Relaxed structures from a DFT study of interstitial H near the interface of Si3N4 on Si(001)

They can include metastable forms and reference structures, such as a clean host or a free molecule. Learned potentials proposed many of the starting structures, and made any amorphous part.

A periodic cell (H19N72Si163, charge +1), relaxed in r2SCAN:
254
Lattice="11.5491 0 0 0 11.5491 0 0.5542 0.4135 28.1478" pbc="T T T"
N 6.855 3.535 0.017
Si 6.571 8.956 0.045
N 11.377 5.041 0.085
N 6.561 10.644 0.113
H 0.176 5.934 0.414
N 4.067 3.937 0.488
N 4.162 0.224 0.564
Si 9.711 0.459 0.795
Si 9.897 4.558 0.995
Si 9.722 8.469 0.973
Si 2.498 3.475 1.15
Si 5.679 3.799 1.248
Si 2.553 11.528 1.231
Si 2.829 7.74 1.341
Si 5.652 11.417 1.409
Si 5.225 7.837 1.548
Si 9.96 2.365 2.224
Si 2.137 5.679 2.356
Si 9.768 6.397 2.382
Si 5.901 5.817 2.523
Si 9.631 10.208 2.481
Si 6.001 1.909 2.591
Si 2.163 9.653 2.577
Si 2.261 1.811 2.698
Si 5.723 9.684 2.93
Si 8.039 2.16 3.74
Si 0.184 6.057 3.706
Si 0.198 2.152 3.791
Si 7.882 6.056 3.789
Si 0.098 9.889 3.768
Si 3.979 5.776 3.897
Si 7.829 9.852 3.956
Si 4.142 1.937 4.053
Si 3.843 9.74 4.218
Si 0.183 4.111 5.115
Si 7.931 4.08 5.126
Si 0.168 7.932 5.144
Si 0.165 0.227 5.197
Si 7.896 0.269 5.236
Si 4.047 3.929 5.307
Si 3.95 7.708 5.322
Si 7.856 7.894 5.251
Si 4.003 0.128 5.492
Si 9.83 4.061 6.524
Si 9.812 0.181 6.607
Si 2.062 4.034 6.567
Si 6.02 4.033 6.566
Si 2.021 7.849 6.616
Si 5.931 7.842 6.604
Si 9.812 7.863 6.559
Si 2.013 0.205 6.691
Si 6.01 0.19 6.687
Si 9.812 2.153 7.922
Si 9.813 5.952 7.941
Si 5.976 2.149 7.985
Si 2.038 2.155 7.989
Si 2.053 5.935 7.962
Si 5.967 5.935 7.963
Si 2.066 9.77 7.978
Si 5.969 9.76 7.977
Si 9.808 9.771 7.957
Si 4.006 2.156 9.298
Si 7.909 2.152 9.32
Si 11.711 5.934 9.341
Si 4.007 5.959 9.288
Si 7.886 5.95 9.315
Si 7.883 9.742 9.342
Si 4.017 9.776 9.309
Si 11.687 2.152 9.353
Si 11.717 9.747 9.356
Si 4.015 0.187 10.597
Si 7.89 0.185 10.605
Si 11.715 0.177 10.629
Si 3.997 4.072 10.683
Si 7.88 4.068 10.718
Si 11.715 4.063 10.745
Si 4.013 7.848 10.701
Si 7.871 7.821 10.742
Si 11.726 7.819 10.749
Si 5.948 0.223 11.923
Si 2.102 0.205 11.959
Si 5.913 4.086 12.044
Si 9.798 11.671 11.968
Si 2.11 4.081 12.099
Si 9.796 4.072 12.094
Si 2.118 7.832 12.123
Si 5.916 7.83 12.101
Si 9.795 7.785 12.109
Si 5.882 2.127 13.313
Si 9.807 2.058 13.267
Si 2.072 9.855 13.332
Si 5.974 9.87 13.278
Si 2.145 2.103 13.353
Si 9.795 9.758 13.356
Si 2.139 5.932 13.602
Si 5.881 5.914 13.559
Si 9.802 5.919 13.595
Si 7.854 2.017 14.527
Si 11.728 2.021 14.595
Si 4.044 10.02 14.573
Si 7.861 9.737 14.677
Si 11.707 9.778 14.716
Si 4.025 2.189 14.789
Si 7.81 5.846 14.919
Si 11.762 5.925 14.988
Si 4.025 5.927 15.113
Si 7.85 11.717 15.923
Si 4.118 8.22 15.976
Si 11.643 11.723 16.024
Si 4.013 0.277 16.127
Si 7.872 3.741 16.072
Si 11.721 3.791 16.096
Si 7.769 7.865 16.147
Si 11.838 7.977 16.248
Si 3.998 3.804 16.566
H 9.611 9.789 17.14
Si 9.683 0.677 17.284
Si 9.801 3.15 17.277
Si 9.738 8.299 17.307
Si 2.356 8.678 17.399
Si 6.029 11.696 17.384
Si 1.994 11.785 17.402
Si 5.907 8.53 17.465
Si 6.176 3.216 17.631
Si 1.815 3.309 17.729
N 6.072 10.131 18.185
N 2.113 10.245 18.267
N 6.283 1.549 18.45
N 1.633 1.641 18.486
N 2.769 7.434 18.56
N 5.66 7.373 18.743
H 6.382 6.658 18.794
N 9.815 3.994 18.872
N 6.658 4.334 18.937
N 1.345 4.528 18.942
H 11.581 7.176 18.919
H 6.816 10.096 18.894
Si 4.183 6.834 19.403
Si 9.93 11.157 19.401
N 4.023 5.1 19.452
N 11.133 9.89 19.45
Si 1.355 7.33 19.551
Si 9.825 8.713 19.611
Si 8.235 4.066 19.661
Si 11.339 4.249 19.753
Si 1.247 10.147 19.794
Si 0.788 1.367 20.048
N 8.75 10.077 20.124
N 10.675 0.87 20.233
Si 6.422 1.683 20.203
Si 5.384 4.297 20.175
Si 2.473 4.889 20.268
H 10.054 1.657 20.39
N 7.828 2.619 20.609
N 1.631 8.732 20.566
N 5.107 2.703 20.692
N 0.517 2.927 20.66
N 1.755 6.33 20.832
N 1.597 11.535 20.813
H 4.005 10.237 20.871
N 9.308 7.762 20.992
H 6.144 8.675 21.019
N 8.399 5.048 21.08
N 4.169 7.176 21.187
N 10.959 5.069 21.268
N 5.998 0.561 21.499
Si 2.589 7.726 21.532
H 6.535 5.786 21.59
Si 8.357 9.216 21.596
N 5.799 5.093 21.66
Si 9.599 6.148 21.674
N 6.629 9.213 21.737
N 3.096 4.373 21.832
N 3.996 10.388 21.882
Si 11.252 3.49 22.037
Si 8.302 3.588 21.984
Si 4.893 1.795 22.143
Si 4.304 5.704 22.183
Si 2.659 11.464 22.225
Si 5.71 10.571 22.28
N 3.179 1.569 22.377
N 9.789 2.78 22.378
H 11.597 8.746 22.446
Si 2.502 3.092 22.833
H 11.032 11.569 22.792
N 11.319 7.991 23.062
N 2.43 8.07 23.126
N 0.822 3.049 23.22
N 8.968 9.538 23.233
N 9.294 6.417 23.416
N 7.992 3.805 23.702
N 8.229 0.939 23.848
N 5.451 2.042 23.806
Si 9.822 8.087 23.827
N 2.108 10.824 23.809
N 10.9 11.524 23.803
Si 9.106 2.41 23.893
N 4.23 5.937 23.899
Si 1.11 7.442 23.931
N 6.056 10.824 23.994
N 1.353 5.794 24.096
H 4.489 7.967 24.148
Si 9.237 11.077 24.171
Si 2.692 9.242 24.322
Si 6.596 0.879 24.432
N 3.067 3.517 24.403
H 0.596 5.268 24.523
Si 8.398 5.321 24.467
Si 2.835 5.188 24.646
N 4.327 8.807 24.692
Si 11.976 2.728 24.833
Si 0.806 11.527 24.764
N 7.04 6.286 24.886
Si 5.495 5.636 25.007
N 10.274 2.502 25.07
Si 4.472 2.768 25.062
Si 5.579 9.769 25.279
N 1.44 8.399 25.359
N 1.298 1.479 25.52
N 10.111 8.39 25.554
N 5.209 4.134 25.791
N 11.943 4.079 25.896
N 8.823 10.835 25.851
N 9.113 4.881 26.007
N 11.907 10.701 26.14
N 6.586 1.005 26.177
Si 10.293 3.71 26.246
N 3.94 1.697 26.29
N 6.994 8.838 26.269
Si 11.675 9.026 26.269
Si 6.778 7.083 26.434
Si 8.834 9.224 26.352
N 2.801 5.463 26.495
N 4.76 10.56 26.518
H 2.704 6.483 26.598
N 5.189 6.519 26.565
Si 2.326 1.698 26.911
Si 5.055 0.613 26.996
H 4.076 10.007 27.017
Si 8.013 11.94 27.022
Si 4.538 5.041 27.104
Si 1.359 4.551 27.181
H 10.271 3.258 27.634
Si 8.583 5.086 27.676
N 7.788 6.584 27.68
Si 12 11.078 27.819
N 9.041 1.338 27.888
N 2.146 3.216 27.862
H 3.002 8.327 28.05
N 11.612 9.246 28.031
N 2.038 11.897 27.988
H 7.75 2.979 28.107
H 8.373 7.315 28.077
N 8.849 8.999 28.062

A periodic cell (H19N72Si163, charge +1), relaxed in r2SCAN:
254
Lattice="11.5491 0 0 0 11.5491 0 0.5542 0.4135 28.1478" pbc="T T T"
H 7.347 2.533 0.025
N 6.986 3.497 0.045
N 11.491 5.077 0.064
Si 6.594 8.951 0.075
N 6.55 10.641 0.109
H 0.233 6.012 0.321
N 4.13 3.829 0.369
H 7.266 6.582 0.368
N 4.175 0.205 0.574
Si 9.743 0.454 0.792
Si 10 4.587 0.938
Si 9.742 8.461 0.955
Si 2.571 3.446 1.093
Si 5.707 3.76 1.177
Si 2.559 11.512 1.23
Si 2.841 7.741 1.356
Si 5.663 11.412 1.424
Si 5.234 7.836 1.571
Si 10.007 2.383 2.19
Si 2.182 5.651 2.321
Si 9.816 6.392 2.359
Si 5.906 5.78 2.505
Si 9.667 10.198 2.471
Si 6.029 1.911 2.578
Si 2.18 9.647 2.588
Si 2.295 1.815 2.677
Si 5.753 9.678 2.942
Si 8.076 2.16 3.713
Si 0.228 6.042 3.685
Si 0.23 2.149 3.77
Si 7.908 6.043 3.754
Si 0.12 9.88 3.773
Si 3.994 5.765 3.887
Si 4.168 1.926 4.041
Si 7.864 9.851 3.951
Si 3.867 9.739 4.223
Si 0.206 4.103 5.102
Si 7.957 4.075 5.107
Si 0.195 7.913 5.133
Si 0.188 0.227 5.187
Si 7.926 0.272 5.222
Si 7.881 7.879 5.229
Si 4.068 3.918 5.296
Si 3.974 7.699 5.314
Si 4.028 0.126 5.491
Si 9.85 4.056 6.512
Si 9.833 7.848 6.546
Si 9.835 0.179 6.6
Si 2.082 4.025 6.558
Si 6.042 4.026 6.552
Si 2.044 7.839 6.608
Si 5.956 7.833 6.591
Si 2.033 0.2 6.683
Si 6.037 0.185 6.678
Si 9.828 2.149 7.914
Si 9.828 5.943 7.936
Si 9.825 9.76 7.943
Si 2.053 2.149 7.982
Si 5.994 2.144 7.975
Si 2.07 5.925 7.956
Si 5.983 5.926 7.953
Si 2.083 9.761 7.967
Si 5.989 9.752 7.966
Si 4.022 2.149 9.289
Si 7.922 2.145 9.313
Si 11.701 2.146 9.345
Si 4.022 5.949 9.282
Si 7.898 5.941 9.31
Si 11.727 5.924 9.336
Si 0.183 9.736 9.346
Si 7.899 9.732 9.332
Si 4.033 9.768 9.3
Si 4.023 0.18 10.59
Si 7.898 0.176 10.596
Si 11.725 0.168 10.617
Si 4.006 4.061 10.678
Si 7.886 4.059 10.714
Si 11.725 4.053 10.741
Si 4.022 7.839 10.695
Si 7.878 7.813 10.737
Si 11.738 7.81 10.745
Si 5.954 0.214 11.916
Si 2.107 0.2 11.953
Si 5.918 4.073 12.043
Si 9.806 11.662 11.955
Si 2.118 4.069 12.097
Si 9.804 4.06 12.087
Si 2.127 7.824 12.124
Si 5.92 7.823 12.101
Si 9.804 7.773 12.102
Si 9.81 2.044 13.259
Si 5.881 2.112 13.313
Si 9.798 9.751 13.343
Si 2.077 9.853 13.328
Si 5.97 9.867 13.279
Si 2.144 2.093 13.358
Si 2.143 5.918 13.603
Si 5.876 5.902 13.558
Si 9.804 5.906 13.588
Si 7.857 1.998 14.519
Si 11.722 2.019 14.598
Si 4.041 10.027 14.583
Si 7.865 9.728 14.665
Si 11.706 9.776 14.705
Si 4.024 2.173 14.797
Si 7.809 5.83 14.908
Si 11.761 5.913 14.985
Si 4.022 5.909 15.123
Si 7.847 11.7 15.922
Si 4.104 8.214 15.967
Si 11.638 11.717 16.021
Si 7.869 3.722 16.059
Si 11.695 3.784 16.11
Si 7.762 7.851 16.126
Si 4.008 0.278 16.162
Si 11.83 7.973 16.232
Si 3.99 3.767 16.59
H 9.602 9.781 17.14
Si 9.679 0.672 17.283
Si 9.772 3.143 17.298
Si 9.729 8.288 17.283
Si 5.9 8.505 17.444
Si 2.334 8.677 17.389
Si 6.042 11.666 17.407
Si 1.965 11.782 17.427
Si 6.205 3.158 17.631
Si 1.769 3.281 17.748
N 6.074 10.094 18.189
N 2.087 10.236 18.279
N 6.347 1.506 18.483
N 1.553 1.625 18.525
N 2.736 7.431 18.547
H 6.355 6.597 18.736
N 5.644 7.323 18.694
N 9.761 3.958 18.91
N 6.667 4.26 18.941
H 11.555 7.183 18.924
H 6.816 10.048 18.899
N 1.288 4.48 18.974
N 3.973 5.073 19.374
Si 4.16 6.809 19.355
Si 9.889 11.143 19.402
N 11.103 9.888 19.461
Si 1.332 7.333 19.552
Si 9.808 8.696 19.583
Si 8.212 4.025 19.758
Si 11.28 4.228 19.776
Si 1.216 10.141 19.799
Si 0.7 1.358 20.088
Si 5.327 4.246 20.092
N 8.707 10.047 20.094
Si 6.432 1.667 20.241
Si 2.447 4.886 20.24
N 10.581 0.836 20.319
H 9.963 1.641 20.37
N 1.604 8.729 20.58
N 5.076 2.66 20.668
N 11.914 2.903 20.714
N 7.796 2.626 20.772
N 1.742 6.327 20.822
N 1.536 11.528 20.83
H 3.99 10.188 20.898
N 9.3 7.756 20.977
N 8.364 5.056 21.125
N 4.159 7.176 21.126
H 6.105 8.612 21.087
N 10.928 5.109 21.268
H 6.526 5.77 21.401
N 5.988 0.536 21.514
N 5.768 5.106 21.494
Si 2.592 7.718 21.52
Si 8.338 9.181 21.562
Si 9.56 6.155 21.669
N 3.093 4.354 21.77
N 6.617 9.19 21.757
N 3.978 10.383 21.902
Si 4.868 1.768 22.135
Si 11.195 3.587 22.099
Si 4.311 5.695 22.11
Si 8.101 3.685 22.175
Si 2.632 11.463 22.209
H 11.662 8.604 22.343
Si 5.7 10.555 22.295
N 3.158 1.557 22.367
N 9.669 3.061 22.669
H 10.961 11.535 22.737
Si 2.514 3.109 22.817
N 11.387 7.969 23.082
N 2.494 8.059 23.122
N 0.819 3.071 23.217
N 9.007 9.489 23.198
N 9.305 6.455 23.41
N 7.396 4.293 23.65
N 10.771 11.8 23.712
N 8.262 0.863 23.81
Si 9.689 1.795 23.794
N 5.462 2.024 23.794
N 4.462 5.79 23.813
Si 9.887 8.066 23.822
N 2.037 10.811 23.772
Si 1.188 7.406 23.946
N 6.081 10.81 24.001
N 1.527 5.779 24.074
H 4.525 7.933 24.21
Si 9.102 10.931 24.177
Si 2.7 9.24 24.322
Si 6.618 0.882 24.424
N 3.124 3.5 24.361
Si 5.978 5.084 24.424
Si 8.406 5.467 24.513
H 0.803 5.245 24.558
Si 3.025 5.199 24.693
N 4.336 8.78 24.743
Si 0.833 11.595 24.767
Si 0.556 2.795 24.871
N 7.01 6.333 25.006
N 10.417 2.404 25.143
Si 4.503 2.768 25.079
N 1.451 8.429 25.34
Si 5.592 9.766 25.305
N 1.4 1.496 25.499
N 10.125 8.376 25.542
N 5.355 4.139 25.727
N 8.792 10.757 25.847
N 11.982 4.137 25.896
N 9.158 4.867 25.949
N 11.846 10.736 26.08
N 6.62 0.997 26.162
Si 10.336 3.697 26.209
Si 11.682 9.041 26.241
N 3.985 1.737 26.333
N 6.963 8.834 26.303
N 2.933 5.332 26.428
Si 8.818 9.139 26.384
Si 6.691 7.078 26.481
N 4.739 10.596 26.493
H 4.373 7.303 26.759
Si 2.364 1.719 26.946
Si 5.088 0.626 27.011
Si 4.558 5.047 27
N 5.134 6.677 26.994
H 4.062 10.058 27.019
Si 8.024 11.911 27.027
Si 1.5 4.618 27.128
H 10.255 3.251 27.595
Si 8.662 5.077 27.639
N 7.833 6.552 27.61
Si 12 11.092 27.789
N 9.076 1.292 27.868
N 2.108 3.2 27.894
N 11.619 9.272 27.989
N 2.057 11.875 27.964
H 3.001 8.369 28.075
N 8.86 9 28.079

A periodic cell (H19N72Si163, net moment 1 μB), relaxed in r2SCAN:
254
Lattice="11.5491 0 0 0 11.5491 0 0.5542 0.4135 28.1478" pbc="T T T"
N 6.862 3.525 0.026
Si 6.555 8.942 0.042
N 11.408 5.02 0.095
N 6.556 10.631 0.12
H 0.131 5.976 0.295
N 4.037 3.93 0.465
N 4.16 0.214 0.572
Si 9.719 0.45 0.797
Si 9.925 4.552 0.977
Si 9.719 8.461 0.964
Si 2.483 3.439 1.143
Si 5.643 3.793 1.214
Si 2.552 11.508 1.235
Si 5.651 11.411 1.412
Si 2.863 7.69 1.565
Si 5.233 7.83 1.587
Si 9.97 2.363 2.217
Si 2.117 5.611 2.393
Si 9.771 6.383 2.376
Si 5.898 5.792 2.519
Si 9.638 10.198 2.482
Si 5.995 1.914 2.578
Si 2.165 9.655 2.615
Si 2.272 1.792 2.71
Si 5.735 9.69 2.947
Si 8.04 2.159 3.728
Si 0.174 6.045 3.721
Si 0.203 2.143 3.791
Si 7.882 6.041 3.781
Si 0.095 9.883 3.784
Si 3.977 5.771 3.9
Si 7.84 9.852 3.964
Si 4.152 1.93 4.061
Si 3.858 9.75 4.242
Si 0.182 4.098 5.122
Si 7.937 4.072 5.126
Si 0.167 0.225 5.205
Si 7.905 0.272 5.237
Si 0.17 7.922 5.152
Si 7.857 7.883 5.246
Si 4.059 3.921 5.314
Si 3.956 7.704 5.323
Si 4.021 0.134 5.513
Si 9.831 4.051 6.531
Si 9.815 0.182 6.615
Si 2.069 4.027 6.568
Si 6.03 4.026 6.572
Si 2.027 7.845 6.618
Si 5.935 7.838 6.606
Si 9.811 7.856 6.561
Si 2.02 0.202 6.695
Si 6.027 0.191 6.7
Si 9.816 2.149 7.933
Si 9.815 5.946 7.944
Si 5.988 2.148 7.996
Si 2.042 2.152 7.993
Si 2.057 5.929 7.962
Si 5.972 5.93 7.964
Si 2.07 9.766 7.979
Si 5.978 9.755 7.98
Si 9.809 9.766 7.958
Si 7.916 2.149 9.333
Si 4.012 2.153 9.3
Si 7.89 5.946 9.318
Si 11.715 5.93 9.342
Si 4.011 5.954 9.288
Si 7.888 9.738 9.347
Si 4.023 9.773 9.309
Si 11.692 2.15 9.359
Si 11.72 9.743 9.357
Si 4.019 0.183 10.598
Si 7.894 0.18 10.611
Si 11.718 0.173 10.631
Si 4 4.069 10.684
Si 7.884 4.067 10.724
Si 11.718 4.061 10.749
Si 4.016 7.844 10.7
Si 7.874 7.817 10.745
Si 11.729 7.815 10.75
Si 5.95 0.22 11.925
Si 2.106 0.201 11.96
Si 5.915 4.084 12.046
Si 9.801 11.668 11.971
Si 2.114 4.079 12.101
Si 9.8 4.071 12.097
Si 2.121 7.829 12.123
Si 5.918 7.826 12.102
Si 9.798 7.781 12.111
Si 5.882 2.124 13.313
Si 9.807 2.057 13.268
Si 2.075 9.853 13.332
Si 5.977 9.868 13.278
Si 2.147 2.1 13.354
Si 9.797 9.755 13.357
Si 2.142 5.929 13.605
Si 5.882 5.911 13.562
Si 9.804 5.917 13.598
Si 7.854 2.017 14.528
Si 11.728 2.02 14.593
Si 4.047 10.019 14.573
Si 7.862 9.735 14.677
Si 11.709 9.776 14.715
Si 4.027 2.19 14.791
Si 7.811 5.843 14.921
Si 11.764 5.923 14.989
Si 4.027 5.924 15.117
Si 7.849 11.716 15.922
Si 4.122 8.218 15.973
Si 11.641 11.723 16.02
Si 4.014 0.277 16.126
Si 7.87 3.739 16.075
Si 11.72 3.788 16.095
Si 7.77 7.864 16.146
Si 11.84 7.976 16.246
Si 3.999 3.802 16.572
H 9.611 9.787 17.129
Si 9.682 0.676 17.283
Si 9.8 3.15 17.279
Si 9.74 8.298 17.305
Si 2.36 8.677 17.393
Si 6.029 11.697 17.387
Si 1.992 11.785 17.396
Si 5.909 8.528 17.465
Si 6.176 3.215 17.64
Si 1.812 3.305 17.727
N 6.075 10.13 18.182
N 2.109 10.244 18.255
N 6.283 1.547 18.451
N 1.629 1.638 18.478
N 2.775 7.428 18.543
N 5.661 7.372 18.74
H 6.39 6.667 18.806
N 9.813 3.994 18.868
N 6.658 4.333 18.94
N 1.344 4.522 18.935
H 11.584 7.17 18.893
H 6.81 10.094 18.9
N 4.026 5.094 19.432
Si 4.184 6.827 19.402
N 11.128 9.887 19.44
Si 9.925 11.153 19.4
Si 1.356 7.324 19.531
Si 9.818 8.71 19.609
Si 8.234 4.062 19.665
Si 11.338 4.245 19.754
Si 1.242 10.145 19.786
Si 0.783 1.364 20.044
N 8.744 10.074 20.118
N 10.67 0.867 20.224
Si 6.424 1.682 20.211
Si 5.379 4.299 20.184
Si 2.478 4.887 20.258
H 10.049 1.65 20.401
N 1.633 8.726 20.539
N 7.834 2.613 20.606
N 5.115 2.703 20.695
N 0.511 2.922 20.653
N 1.75 6.326 20.81
N 1.592 11.531 20.8
H 4.005 10.245 20.865
N 9.29 7.754 20.977
H 6.125 8.658 21.032
N 8.399 5.042 21.081
N 4.163 7.169 21.178
N 10.958 5.063 21.265
N 5.998 0.557 21.498
Si 2.584 7.72 21.515
H 6.525 5.792 21.603
Si 8.347 9.21 21.593
N 5.788 5.1 21.663
Si 9.6 6.146 21.677
N 6.621 9.212 21.73
N 3.097 4.372 21.809
N 3.99 10.392 21.876
Si 11.254 3.482 22.04
Si 8.306 3.581 21.988
Si 4.892 1.792 22.149
Si 4.291 5.701 22.209
Si 2.656 11.474 22.218
Si 5.703 10.568 22.284
N 3.177 1.573 22.353
N 9.791 2.769 22.375
H 11.582 8.752 22.464
Si 2.51 3.103 22.83
H 11.024 11.561 22.794
N 11.296 7.953 23.02
N 2.409 8.07 23.099
N 0.826 3.035 23.212
N 8.964 9.532 23.223
N 9.288 6.407 23.412
N 7.995 3.798 23.701
N 8.225 0.935 23.85
N 5.444 2.027 23.81
Si 9.814 8.075 23.82
N 2.096 10.839 23.791
N 10.892 11.514 23.804
Si 9.11 2.404 23.897
N 4.22 5.942 23.914
Si 1.096 7.419 23.906
N 6.054 10.816 23.995
N 1.357 5.78 24.085
H 4.431 7.922 24.226
Si 9.228 11.071 24.172
Si 2.658 9.247 24.29
Si 6.591 0.875 24.438
N 3.085 3.522 24.371
H 0.596 5.269 24.525
Si 8.391 5.316 24.473
Si 2.826 5.196 24.74
N 4.292 8.822 24.678
Si 11.989 2.738 24.836
Si 0.799 11.535 24.766
N 7.044 6.291 24.881
Si 5.496 5.631 25.015
N 10.281 2.502 25.067
Si 4.469 2.788 25.064
N 1.379 8.438 25.285
Si 5.554 9.765 25.278
N 1.298 1.478 25.527
N 10.092 8.389 25.544
N 5.24 4.13 25.789
N 8.81 10.828 25.849
N 11.948 4.077 25.901
N 9.114 4.876 26.007
N 11.89 10.709 26.14
N 6.583 1.003 26.183
Si 10.306 3.713 26.246
Si 11.654 9.032 26.247
N 3.93 1.722 26.31
N 6.98 8.83 26.278
Si 8.815 9.216 26.35
Si 6.77 7.066 26.44
N 2.814 5.332 26.482
N 4.755 10.575 26.516
N 5.195 6.509 26.565
H 3.059 8.189 26.835
Si 2.311 1.704 26.934
Si 5.044 0.627 26.997
H 4.035 10.039 26.982
Si 8.006 11.929 27.028
Si 4.443 5.055 27.069
Si 1.419 4.566 27.158
H 10.258 3.247 27.629
H 3.072 8.352 27.576
Si 8.586 5.077 27.677
N 7.792 6.576 27.686
Si 12.003 11.065 27.82
N 9.041 1.316 27.898
N 2.062 3.169 27.932
N 11.605 9.236 28.017
N 2.044 11.869 27.99
H 7.754 2.97 28.118
H 8.384 7.306 28.071
N 8.841 8.994 28.061
